Relaxed surfaces of Au3Hf4Os4Ti2 (I4/mmm)

Miller indices refer to the conventional cell with roughly a = 3.1 Å, c = 44.2 Å. A slab's termination, or an adsorbate's site, needn't be the most stable one. Unless it was free, the lattice is the bulk crystal's, which may come from another functional.

A (001) slab (Au3Hf4Os4Ti2), relaxed in r2SCAN:
13
Lattice="3.1344 0 0 0 3.1344 0 0 0 35.6912" pbc="T T F"
Au 0 0 7.521
Hf 1.567 1.567 9.411
Os 0 0 11.106
Ti 1.567 1.567 12.639
Os 0 0 14.176
Hf 1.567 1.567 15.85
Au 0 0 17.846
Hf 1.567 1.567 19.841
Os 0 0 21.515
Ti 1.567 1.567 23.052
Os 0 0 24.585
Hf 1.567 1.567 26.28
Au 0 0 28.17
